Relaxed structures: R3m MoS2(0001) on P63/mmc AgAlO2(10-10)

8 cells of MoS2(0001) on 2 of AgAlO2(10-10), with [10-10] along [1-210]; the film is strained by +4.3% and −3.8% in the plane and +0.4% along its normal. The learned potential PET-MAD placed the film on the substrate, for up to three pairs of terminations. DFT then relaxed up to 6 Å on each side of the interface, with the rest of the substrate held and the rest of the film rigid, and the same atoms of each slab alone.

The interface (32 Ag, 32 Al, 32 Mo, 64 O and 64 S atoms), relaxed in r2SCAN+rVV10:
224
Lattice="5.7384 0 0 0 12.2236 0 0 0 57.6" pbc="T T F"
Ag 0.002 3.053 7.078
Ag 2.872 3.053 7.078
O 2.868 0.948 7.259
O 5.737 0.948 7.259
O 2.867 5.158 7.259
O 5.737 5.158 7.259
Al 1.434 0.211 8.096
Al 4.303 0.211 8.096
Al 1.434 5.895 8.095
Al 4.303 5.895 8.095
O 2.868 7.041 8.798
O 5.737 7.041 8.798
Ag 0.001 9.167 8.8
Ag 2.87 9.167 8.8
O 2.868 11.29 8.799
O 5.737 11.29 8.799
Ag 1.435 3.055 9.676
Ag 4.304 3.055 9.676
O 1.435 0.957 9.784
O 4.304 0.957 9.784
O 1.434 5.152 9.785
O 4.303 5.152 9.785
Al 0 6.134 10.548
Al 2.869 6.134 10.548
Al 0 12.2 10.549
Al 2.869 12.2 10.549
Ag 1.436 9.167 11.335
Ag 4.305 9.167 11.335
O 1.435 7.079 11.364
O 4.304 7.079 11.364
O 1.434 11.254 11.365
O 4.303 11.254 11.365
O 0 0.942 12.206
O 2.869 0.942 12.206
Ag 0.001 3.056 12.181
Ag 2.87 3.056 12.181
O 0 5.169 12.206
O 2.869 5.169 12.206
Al 1.435 0 13.027
Al 4.304 0 13.027
Al 1.435 6.112 13.027
Al 4.304 6.112 13.027
O 0 7.065 13.855
O 2.869 7.065 13.855
Ag 0 9.168 13.855
Ag 2.869 9.168 13.855
O 0 11.27 13.855
O 2.869 11.27 13.855
O 1.435 0.954 14.683
O 4.304 0.954 14.683
Ag 1.435 3.056 14.683
Ag 4.304 3.056 14.683
O 1.435 5.158 14.683
O 4.304 5.158 14.683
Al 0 0 15.511
Al 2.869 0 15.511
Al 0 6.112 15.511
Al 2.869 6.112 15.511
O 1.435 7.065 16.34
O 4.304 7.065 16.34
Ag 1.435 9.168 16.34
Ag 4.304 9.168 16.34
O 1.435 11.27 16.34
O 4.304 11.27 16.34
O 0 0.954 17.168
O 2.869 0.954 17.168
Ag 0 3.056 17.168
Ag 2.869 3.056 17.168
O 0 5.158 17.168
O 2.869 5.158 17.168
Al 1.435 0 17.996
Al 4.304 0 17.996
Al 1.435 6.112 17.996
Al 4.304 6.112 17.996
O 0 7.065 18.825
O 2.869 7.065 18.825
Ag 0 9.168 18.825
Ag 2.869 9.168 18.825
O 0 11.27 18.825
O 2.869 11.27 18.825
O 1.435 0.954 19.653
O 4.304 0.954 19.653
Ag 1.435 3.056 19.653
Ag 4.304 3.056 19.653
O 1.435 5.158 19.653
O 4.304 5.158 19.653
Al 0 0 20.481
Al 2.869 0 20.481
Al 0 6.112 20.481
Al 2.869 6.112 20.481
O 1.436 7.054 21.308
O 4.305 7.054 21.308
Ag 1.436 9.168 21.326
Ag 4.305 9.168 21.326
O 1.436 11.281 21.308
O 4.305 11.28 21.307
O 2.87 0.968 22.15
O 0.001 5.143 22.149
O 2.87 5.144 22.15
O 0.001 0.968 22.15
Ag 0.001 3.055 22.185
Ag 2.87 3.056 22.185
Al 1.437 0.024 22.957
Al 4.305 0.024 22.956
Al 1.436 6.087 22.956
Al 4.306 6.087 22.957
O 0.004 7.068 23.733
O 2.872 7.07 23.731
O 0.002 11.264 23.731
O 2.873 11.266 23.732
Ag 0.003 9.166 23.835
Ag 2.872 9.168 23.834
O 1.437 0.944 24.707
O 4.307 0.943 24.706
Ag 1.437 3.055 24.745
Ag 4.306 3.054 24.745
O 1.438 5.166 24.706
O 4.306 5.165 24.706
Al 0.006 6.303 25.404
Al 2.874 6.307 25.399
Al 0.005 12.026 25.399
Al 2.876 12.03 25.404
O 1.441 7.05 26.237
O 4.311 7.054 26.227
O 1.442 11.279 26.226
O 4.31 11.282 26.237
Ag 1.442 9.167 26.414
Ag 4.312 9.165 26.411
S 2.929 0.677 28.895
S 0.057 2.21 28.876
S 2.926 3.762 28.874
S 0.059 5.298 28.891
S 2.933 6.825 28.941
S 0.064 11.372 28.944
S 0.065 8.347 28.952
S 2.934 9.854 28.953
Mo 1.955 2.223 30.43
Mo 4.824 3.751 30.428
Mo 4.822 0.693 30.455
Mo 1.953 5.281 30.452
Mo 4.819 6.805 30.477
Mo 1.956 8.332 30.505
Mo 4.826 9.865 30.508
Mo 1.95 11.394 30.48
S 2.932 0.715 32.002
S 0.067 2.232 31.982
S 2.936 3.744 31.981
S 0.062 5.259 31.999
S 2.932 6.786 32.034
S 0.059 8.323 32.047
S 2.927 9.873 32.048
S 0.063 11.412 32.036
S 1.126 0.697 35.097
S 3.995 2.225 35.097
S 1.126 3.753 35.097
S 3.995 5.281 35.097
S 1.126 6.809 35.097
S 3.995 8.337 35.097
S 1.126 9.865 35.097
S 3.995 11.393 35.097
Mo 3.02 0.696 36.651
Mo 0.15 2.224 36.651
Mo 3.02 3.752 36.651
Mo 0.15 5.28 36.651
Mo 3.02 6.808 36.651
Mo 0.15 8.335 36.651
Mo 3.02 9.864 36.651
Mo 0.15 11.391 36.651
S 1.124 0.696 38.206
S 3.994 2.224 38.206
S 1.124 3.752 38.206
S 3.994 5.279 38.206
S 1.124 6.807 38.206
S 3.994 8.335 38.206
S 1.124 9.863 38.206
S 3.994 11.391 38.206
S 4.952 0.697 41.326
S 2.083 2.225 41.326
S 4.952 3.753 41.326
S 2.083 5.281 41.326
S 4.952 6.809 41.326
S 2.083 8.337 41.326
S 4.952 9.865 41.326
S 2.083 11.393 41.326
Mo 1.107 0.696 42.881
Mo 3.976 2.224 42.881
Mo 1.107 3.752 42.881
Mo 3.976 5.28 42.881
Mo 1.107 6.808 42.881
Mo 3.976 8.335 42.881
Mo 1.107 9.864 42.881
Mo 3.976 11.391 42.881
S 4.95 0.696 44.435
S 2.081 2.224 44.435
S 4.95 3.752 44.435
S 2.081 5.279 44.435
S 4.95 6.807 44.435
S 2.081 8.335 44.435
S 4.95 9.863 44.435
S 2.081 11.391 44.435
S 3.107 0.7 47.469
S 0.237 2.228 47.469
S 3.107 3.756 47.469
S 0.237 5.284 47.469
S 3.107 6.812 47.469
S 0.237 8.34 47.469
S 3.107 9.868 47.469
S 0.237 11.396 47.469
Mo 4.999 0.697 49.022
Mo 2.13 2.225 49.022
Mo 4.999 3.753 49.022
Mo 2.13 5.281 49.022
Mo 4.999 6.809 49.022
Mo 2.13 8.337 49.022
Mo 4.999 9.865 49.022
Mo 2.13 11.393 49.022
S 3.104 0.698 50.577
S 0.235 2.226 50.577
S 3.104 3.754 50.577
S 0.235 5.282 50.577
S 3.104 6.81 50.577
S 0.235 8.338 50.577
S 3.104 9.866 50.577
S 0.235 11.393 50.577

The strained slab of R3m MoS2(0001) alone (32 Mo and 64 S atoms), relaxed in r2SCAN+rVV10:
96
Lattice="5.7384 0 0 0 12.2236 0 0 0 35.84" pbc="T T F"
S 2.935 0.692 7.095
S 0.066 2.22 7.095
S 2.935 3.747 7.095
S 0.066 5.275 7.095
S 2.935 6.803 7.095
S 0.066 8.331 7.095
S 2.935 9.859 7.095
S 0.066 11.387 7.095
Mo 4.828 0.692 8.646
Mo 1.958 2.219 8.646
Mo 4.828 3.747 8.646
Mo 1.958 5.275 8.646
Mo 4.828 6.803 8.646
Mo 1.958 8.331 8.646
Mo 4.828 9.859 8.646
Mo 1.958 11.387 8.646
S 2.935 0.692 10.196
S 0.066 2.22 10.195
S 2.935 3.748 10.195
S 0.066 5.276 10.195
S 2.935 6.804 10.195
S 0.066 8.332 10.195
S 2.935 9.86 10.195
S 0.066 11.387 10.195
S 1.095 0.698 13.257
S 3.965 2.226 13.257
S 1.095 3.754 13.257
S 3.965 5.282 13.257
S 1.095 6.81 13.257
S 3.965 8.338 13.257
S 1.095 9.866 13.257
S 3.965 11.394 13.257
Mo 2.989 0.697 14.812
Mo 0.12 2.225 14.812
Mo 2.989 3.753 14.812
Mo 0.12 5.281 14.812
Mo 2.989 6.809 14.812
Mo 0.12 8.337 14.812
Mo 2.989 9.865 14.812
Mo 0.12 11.393 14.812
S 1.093 0.697 16.367
S 3.963 2.225 16.367
S 1.093 3.753 16.367
S 3.963 5.281 16.367
S 1.093 6.809 16.367
S 3.963 8.337 16.367
S 1.093 9.865 16.367
S 3.963 11.393 16.367
S 4.921 0.698 19.487
S 2.052 2.226 19.487
S 4.921 3.754 19.487
S 2.052 5.282 19.487
S 4.921 6.81 19.487
S 2.052 8.338 19.487
S 4.921 9.866 19.487
S 2.052 11.394 19.487
Mo 1.076 0.697 21.041
Mo 3.945 2.225 21.041
Mo 1.076 3.753 21.041
Mo 3.945 5.281 21.041
Mo 1.076 6.809 21.041
Mo 3.945 8.337 21.041
Mo 1.076 9.865 21.041
Mo 3.945 11.393 21.041
S 4.919 0.697 22.596
S 2.05 2.225 22.596
S 4.919 3.753 22.596
S 2.05 5.281 22.596
S 4.919 6.809 22.596
S 2.05 8.337 22.596
S 4.919 9.865 22.596
S 2.05 11.393 22.596
S 3.076 0.701 25.63
S 0.206 2.229 25.63
S 3.076 3.757 25.63
S 0.206 5.285 25.63
S 3.076 6.813 25.63
S 0.206 8.341 25.63
S 3.076 9.869 25.63
S 0.206 11.397 25.63
Mo 4.968 0.699 27.182
Mo 2.099 2.227 27.182
Mo 4.968 3.755 27.182
Mo 2.099 5.283 27.182
Mo 4.968 6.811 27.182
Mo 2.099 8.338 27.182
Mo 4.968 9.866 27.182
Mo 2.099 11.394 27.182
S 3.073 0.699 28.737
S 0.204 2.227 28.737
S 3.073 3.755 28.737
S 0.204 5.283 28.737
S 3.073 6.811 28.737
S 0.204 8.339 28.737
S 3.073 9.867 28.737
S 0.204 11.395 28.737
